Relaxed structures: Rb2CdF2Cl2

Films of Rb2CdF2Cl2 with (100) faces were cut to different thicknesses. Each has the bulk's composition, and bare surfaces. Indices refer to the conventional cell of the ordered crystal (I4/mmm). The in-plane lattice was held at the bulk's, and all atoms relaxed.

Rb2CdF2Cl2 (I4/mmm), relaxed in PBEsol:
{"group": "I4/mmm", "cell": {"a": 4.573, "c": 15.681}, "sites": [["Cd", "2a", 0, 0, 0], ["Cl", "4e", 0, 0, 0.1613], ["F", "4c", 0, 0.5, 0], ["Rb", "4e", 0, 0, 0.3738]]}

Rb2CdF2Cl2 (I4/mmm), relaxed in r2SCAN+D3(BJ)-ATM:
{"group": "I4/mmm", "cell": {"a": 4.566, "c": 15.688}, "sites": [["Cd", "2a", 0, 0, 0], ["Cl", "4e", 0, 0, 0.1629], ["F", "4c", 0, 0.5, 0], ["Rb", "4e", 0, 0, 0.3739]]}

The (100) surface of Rb2CdF2Cl2 (I4/mmm), 4.6 Å film, relaxed in HSE06:
14
Lattice="16.0607 0 0 0 4.6164 0 0 0 15.2863" pbc="T T F"
F 0 0 6.327
Cl 5.556 2.308 6.388
Cl 10.505 2.308 6.388
Rb 2.078 2.308 6.571
Rb 13.983 2.308 6.571
Cd 8.03 2.308 6.753
F 8.03 0 6.958
F 0 2.308 8.328
Cd 0 0 8.533
Rb 5.952 0 8.715
Rb 10.108 0 8.715
Cl 2.474 0 8.898
Cl 13.586 0 8.898
F 8.03 2.308 8.959

The (100) surface of Rb2CdF2Cl2 (I4/mmm), 4.6 Å film, relaxed in PBEsol:
14
Lattice="15.6815 0 0 0 4.5727 0 0 0 15.2863" pbc="T T F"
F 0 0 6.364
Cl 5.391 2.286 6.376
Cl 10.291 2.286 6.376
Rb 2.015 2.286 6.616
Rb 13.667 2.286 6.616
Cd 7.841 2.286 6.711
F 7.841 0 6.9
F 0 2.286 8.386
Cd 0 0 8.575
Rb 5.826 0 8.67
Rb 9.856 0 8.67
Cl 2.45 0 8.91
Cl 13.231 0 8.91
F 7.841 2.286 8.922

The (100) surface of Rb2CdF2Cl2 (I4/mmm), 4.6 Å film, relaxed in r2SCAN:
14
Lattice="15.8115 0 0 0 4.5851 0 0 0 15.2863" pbc="T T F"
F 0 0 6.357
Cl 5.427 2.293 6.382
Cl 10.384 2.293 6.382
Rb 2.032 2.293 6.571
Rb 13.78 2.293 6.571
Cd 7.906 2.293 6.72
F 7.906 0 6.91
F 0 2.293 8.376
Cd 0 0 8.566
Rb 5.874 0 8.715
Rb 9.938 0 8.715
Cl 2.478 0 8.904
Cl 13.333 0 8.904
F 7.906 2.293 8.929

The (100) surface of Rb2CdF2Cl2 (I4/mmm), 4.6 Å film, relaxed in r2SCAN+D3(BJ)-ATM:
14
Lattice="15.6869 0 0 0 4.5655 0 0 0 15.2863" pbc="T T F"
F 0 0 6.362
Cl 5.367 2.283 6.379
Cl 10.32 2.283 6.379
Rb 2.019 2.283 6.565
Rb 13.668 2.283 6.565
Cd 7.843 2.283 6.711
F 7.843 0 6.9
F 0 2.283 8.386
Cd 0 0 8.575
Rb 5.825 0 8.722
Rb 9.862 0 8.722
Cl 2.476 0 8.908
Cl 13.211 0 8.908
F 7.843 2.283 8.924

The (100) surface of Rb2CdF2Cl2 (I4/mmm), 6.9 Å film, relaxed in HSE06:
21
Lattice="16.0607 0 0 0 4.6164 0 0 0 17.5726" pbc="T T F"
Cl 5.534 2.308 6.251
Cl 10.526 2.308 6.251
Cd 8.03 2.308 6.548
F 0 0 6.575
Rb 2.13 2.308 6.555
Rb 13.93 2.308 6.555
F 8.03 0 6.775
Cd 0 0 8.786
Cl 2.621 0 8.786
Rb 6.045 0 8.786
Rb 10.016 0 8.786
Cl 13.439 0 8.786
F 0 2.308 8.786
F 8.03 2.308 8.786
F 8.03 0 10.798
F 0 0 10.997
Rb 2.13 2.308 11.018
Cd 8.03 2.308 11.025
Rb 13.93 2.308 11.018
Cl 5.534 2.308 11.322
Cl 10.526 2.308 11.322

The (100) surface of Rb2CdF2Cl2 (I4/mmm), 6.9 Å film, relaxed in PBEsol:
21
Lattice="15.6815 0 0 0 4.5727 0 0 0 17.5726" pbc="T T F"
Cl 5.371 2.286 6.291
Cl 10.311 2.286 6.291
F 0 0 6.572
Rb 2.061 2.286 6.592
Cd 7.841 2.286 6.552
Rb 13.621 2.286 6.592
F 7.841 0 6.776
Cd 0 0 8.786
Cl 2.578 0 8.786
Rb 5.913 0 8.786
Rb 9.768 0 8.786
Cl 13.103 0 8.786
F 0 2.286 8.786
F 7.841 2.286 8.786
F 7.841 0 10.796
F 0 0 11
Rb 2.061 2.286 10.981
Cd 7.841 2.286 11.021
Rb 13.621 2.286 10.981
Cl 5.371 2.286 11.282
Cl 10.311 2.286 11.282

The (100) surface of Rb2CdF2Cl2 (I4/mmm), 6.9 Å film, relaxed in r2SCAN:
21
Lattice="15.8115 0 0 0 4.5851 0 0 0 17.5726" pbc="T T F"
Cl 5.407 2.293 6.283
Cl 10.405 2.293 6.283
F 0 0 6.572
Rb 2.061 2.293 6.557
Cd 7.906 2.293 6.554
Rb 13.751 2.293 6.557
F 7.906 0 6.763
Cd 0 0 8.786
Cl 2.603 0 8.786
Rb 5.95 0 8.786
Rb 9.862 0 8.786
Cl 13.208 0 8.786
F 0 2.293 8.786
F 7.906 2.293 8.786
F 7.906 0 10.81
F 0 0 11
Rb 2.061 2.293 11.016
Cd 7.906 2.293 11.019
Rb 13.751 2.293 11.016
Cl 5.407 2.293 11.289
Cl 10.405 2.293 11.289

The (100) surface of Rb2CdF2Cl2 (I4/mmm), 6.9 Å film, relaxed in r2SCAN+D3(BJ)-ATM:
21
Lattice="15.6869 0 0 0 4.5655 0 0 0 17.5726" pbc="T T F"
Cl 5.346 2.283 6.289
Cl 10.341 2.283 6.289
F 0 0 6.568
Rb 2.04 2.283 6.554
Cd 7.843 2.283 6.553
Rb 13.647 2.283 6.554
F 7.843 0 6.759
Cd 0 0 8.786
Cl 2.594 0 8.786
Rb 5.896 0 8.786
Rb 9.791 0 8.786
Cl 13.093 0 8.786
F 0 2.283 8.786
F 7.843 2.283 8.786
F 7.843 0 10.814
F 0 0 11.005
Rb 2.04 2.283 11.019
Cd 7.843 2.283 11.02
Rb 13.647 2.283 11.019
Cl 5.346 2.283 11.283
Cl 10.341 2.283 11.283

The (100) surface of Rb2CdF2Cl2 (I4/mmm), 9.1 Å film, relaxed in HSE06:
28
Lattice="16.0607 0 0 0 4.6164 0 0 0 19.8588" pbc="T T F"
Cl 5.576 2.308 6.246
Cl 10.485 2.308 6.246
F 0 0 6.488
Rb 2.036 2.308 6.548
Rb 14.024 2.308 6.548
Cd 8.03 2.308 6.616
F 8.03 0 6.886
F 0 2.308 8.608
Cd 0 0 8.721
Cl 2.601 0 8.739
Rb 5.944 0 8.68
Rb 10.116 0 8.68
Cl 13.459 0 8.739
F 8.03 2.308 8.905
F 0 0 10.953
Cl 5.429 2.308 11.12
Cd 8.03 2.308 11.138
Cl 10.632 2.308 11.12
Rb 2.086 2.308 11.179
Rb 13.975 2.308 11.179
F 8.03 0 11.25
F 0 2.308 12.973
Cd 0 0 13.243
Rb 5.994 0 13.311
Rb 10.067 0 13.311
F 8.03 2.308 13.371
Cl 2.454 0 13.613
Cl 13.607 0 13.613

The (100) surface of Rb2CdF2Cl2 (I4/mmm), 9.1 Å film, relaxed in PBEsol:
28
Lattice="15.6815 0 0 0 4.5727 0 0 0 19.8588" pbc="T T F"
Cl 5.404 2.286 6.298
Cl 10.277 2.286 6.298
F 0 0 6.502
Rb 1.993 2.286 6.603
Cd 7.841 2.286 6.612
Rb 13.688 2.286 6.603
F 7.841 0 6.87
F 0 2.286 8.639
Cd 0 0 8.731
Rb 5.835 0 8.705
Rb 9.847 0 8.705
Cl 2.564 0 8.765
Cl 13.118 0 8.765
F 7.841 2.286 8.899
F 0 0 10.96
Cl 5.277 2.286 11.094
Cd 7.841 2.286 11.128
Cl 10.404 2.286 11.094
F 7.841 0 11.22
Rb 2.006 2.286 11.154
Rb 13.676 2.286 11.154
F 0 2.286 12.988
Cd 0 0 13.247
Rb 5.847 0 13.255
Rb 9.834 0 13.255
F 7.841 2.286 13.357
Cl 2.436 0 13.56
Cl 13.245 0 13.56

The (100) surface of Rb2CdF2Cl2 (I4/mmm), 9.1 Å film, relaxed in r2SCAN:
28
Lattice="15.8115 0 0 0 4.5851 0 0 0 19.8588" pbc="T T F"
Cl 5.44 2.293 6.285
Cl 10.372 2.293 6.285
F 0 0 6.509
Rb 2.004 2.293 6.562
Cd 7.906 2.293 6.61
Rb 13.807 2.293 6.562
F 7.906 0 6.849
Cd 0 0 8.738
Rb 5.886 0 8.712
Rb 9.926 0 8.712
F 0 2.293 8.659
Cl 2.591 0 8.758
Cl 13.221 0 8.758
F 7.906 2.293 8.888
F 0 0 10.971
Rb 2.02 2.293 11.147
Cl 5.315 2.293 11.101
Cd 7.906 2.293 11.121
Cl 10.496 2.293 11.101
Rb 13.792 2.293 11.147
F 7.906 0 11.2
F 0 2.293 13.01
Cd 0 0 13.249
Rb 5.901 0 13.297
Rb 9.91 0 13.297
F 7.906 2.293 13.349
Cl 2.466 0 13.573
Cl 13.345 0 13.573

The (100) surface of Rb2CdF2Cl2 (I4/mmm), 9.1 Å film, relaxed in r2SCAN+D3(BJ)-ATM:
28
Lattice="15.6869 0 0 0 4.5655 0 0 0 19.8588" pbc="T T F"
Cl 5.377 2.283 6.294
Cl 10.31 2.283 6.294
F 0 0 6.515
Rb 1.996 2.283 6.566
Cd 7.843 2.283 6.605
Rb 13.691 2.283 6.566
F 7.843 0 6.837
Cd 0 0 8.744
Rb 5.843 0 8.721
Rb 9.844 0 8.721
F 0 2.283 8.675
Cl 2.584 0 8.767
Cl 13.103 0 8.767
F 7.843 2.283 8.882
F 0 0 10.976
Rb 2.001 2.283 11.138
Cl 5.26 2.283 11.092
Cd 7.843 2.283 11.115
Cl 10.427 2.283 11.092
Rb 13.686 2.283 11.138
F 7.843 0 11.184
F 0 2.283 13.021
Cd 0 0 13.254
Rb 5.848 0 13.293
Rb 9.839 0 13.293
F 7.843 2.283 13.344
Cl 2.467 0 13.565
Cl 13.22 0 13.565

The (100) surface of Rb2CdF2Cl2 (I4/mmm), 11.4 Å film, relaxed in HSE06:
35
Lattice="16.0607 0 0 0 4.6164 0 0 0 22.1451" pbc="T T F"
Cl 5.555 2.308 6.222
Cl 10.505 2.308 6.222
F 0 0 6.533
Rb 2.077 2.308 6.542
Rb 13.984 2.308 6.542
Cd 8.03 2.308 6.561
F 8.03 0 6.804
Cl 2.579 0 8.744
Rb 6.002 0 8.7
Rb 10.059 0 8.7
Cl 13.481 0 8.744
F 0 2.308 8.745
Cd 0 0 8.767
F 8.03 2.308 8.826
F 0 0 11.073
F 8.03 0 11.073
Rb 2.1 2.308 11.073
Cl 5.43 2.308 11.073
Cd 8.03 2.308 11.073
Cl 10.631 2.308 11.073
Rb 13.96 2.308 11.073
F 8.03 2.308 13.319
Cd 0 0 13.378
Cl 2.579 0 13.401
Rb 6.002 0 13.445
Rb 10.059 0 13.445
Cl 13.481 0 13.401
F 0 2.308 13.4
F 8.03 0 15.341
F 0 0 15.612
Rb 2.077 2.308 15.603
Cd 8.03 2.308 15.584
Rb 13.984 2.308 15.603
Cl 5.555 2.308 15.923
Cl 10.505 2.308 15.923

The (100) surface of Rb2CdF2Cl2 (I4/mmm), 11.4 Å film, relaxed in PBEsol:
35
Lattice="15.6815 0 0 0 4.5727 0 0 0 22.1451" pbc="T T F"
Cl 5.387 2.286 6.289
Cl 10.295 2.286 6.289
F 0 0 6.548
Rb 2.023 2.286 6.608
Cd 7.841 2.286 6.577
Rb 13.659 2.286 6.608
F 7.841 0 6.816
Rb 5.879 0 8.735
Rb 9.803 0 8.735
Cd 0 0 8.776
Cl 2.544 0 8.781
Cl 13.138 0 8.781
F 0 2.286 8.758
F 7.841 2.286 8.837
F 0 0 11.073
F 7.841 0 11.073
Rb 2.018 2.286 11.073
Cl 5.278 2.286 11.073
Cd 7.841 2.286 11.073
Cl 10.404 2.286 11.073
Rb 13.664 2.286 11.073
F 7.841 2.286 13.308
Cd 0 0 13.369
Cl 2.544 0 13.364
Rb 5.879 0 13.41
Rb 9.803 0 13.41
Cl 13.138 0 13.364
F 0 2.286 13.387
F 7.841 0 15.329
Rb 2.023 2.286 15.538
Rb 13.659 2.286 15.538
F 0 0 15.597
Cd 7.841 2.286 15.568
Cl 5.387 2.286 15.856
Cl 10.295 2.286 15.856

The (100) surface of Rb2CdF2Cl2 (I4/mmm), 11.4 Å film, relaxed in r2SCAN:
35
Lattice="15.8115 0 0 0 4.5851 0 0 0 22.1451" pbc="T T F"
Cl 5.424 2.293 6.268
Cl 10.388 2.293 6.268
F 0 0 6.549
Rb 2.028 2.293 6.56
Cd 7.906 2.293 6.573
Rb 13.783 2.293 6.56
F 7.906 0 6.792
Rb 5.921 0 8.727
Rb 9.89 0 8.727
Cd 0 0 8.778
Cl 2.572 0 8.767
Cl 13.24 0 8.767
F 0 2.293 8.76
F 7.906 2.293 8.832
F 0 0 11.073
F 7.906 0 11.073
Rb 2.025 2.293 11.073
Cl 5.315 2.293 11.073
Cd 7.906 2.293 11.073
Cl 10.496 2.293 11.073
Rb 13.787 2.293 11.073
F 7.906 2.293 13.313
Cd 0 0 13.367
Cl 2.572 0 13.378
Rb 5.921 0 13.418
Rb 9.89 0 13.418
Cl 13.24 0 13.378
F 0 2.293 13.385
F 7.906 0 15.353
F 0 0 15.596
Rb 2.028 2.293 15.585
Cd 7.906 2.293 15.572
Rb 13.783 2.293 15.585
Cl 5.424 2.293 15.877
Cl 10.388 2.293 15.877

The (100) surface of Rb2CdF2Cl2 (I4/mmm), 11.4 Å film, relaxed in r2SCAN+D3(BJ)-ATM:
35
Lattice="15.6869 0 0 0 4.5655 0 0 0 22.1451" pbc="T T F"
Cl 5.363 2.283 6.283
Cl 10.324 2.283 6.283
F 0 0 6.553
Rb 2.016 2.283 6.567
Cd 7.843 2.283 6.578
Rb 13.671 2.283 6.567
F 7.843 0 6.793
Rb 5.871 0 8.739
Rb 9.816 0 8.739
Cd 0 0 8.782
Cl 2.566 0 8.776
Cl 13.121 0 8.776
F 0 2.283 8.771
F 7.843 2.283 8.834
F 0 0 11.073
F 7.843 0 11.073
Rb 2.003 2.283 11.073
Cl 5.26 2.283 11.073
Cd 7.843 2.283 11.073
Cl 10.427 2.283 11.073
Rb 13.684 2.283 11.073
F 7.843 2.283 13.312
Cd 0 0 13.363
Cl 2.566 0 13.369
Rb 5.871 0 13.406
Rb 9.816 0 13.406
Cl 13.121 0 13.369
F 0 2.283 13.374
F 7.843 0 15.352
F 0 0 15.592
Rb 2.016 2.283 15.578
Cd 7.843 2.283 15.567
Rb 13.671 2.283 15.578
Cl 5.363 2.283 15.862
Cl 10.324 2.283 15.862
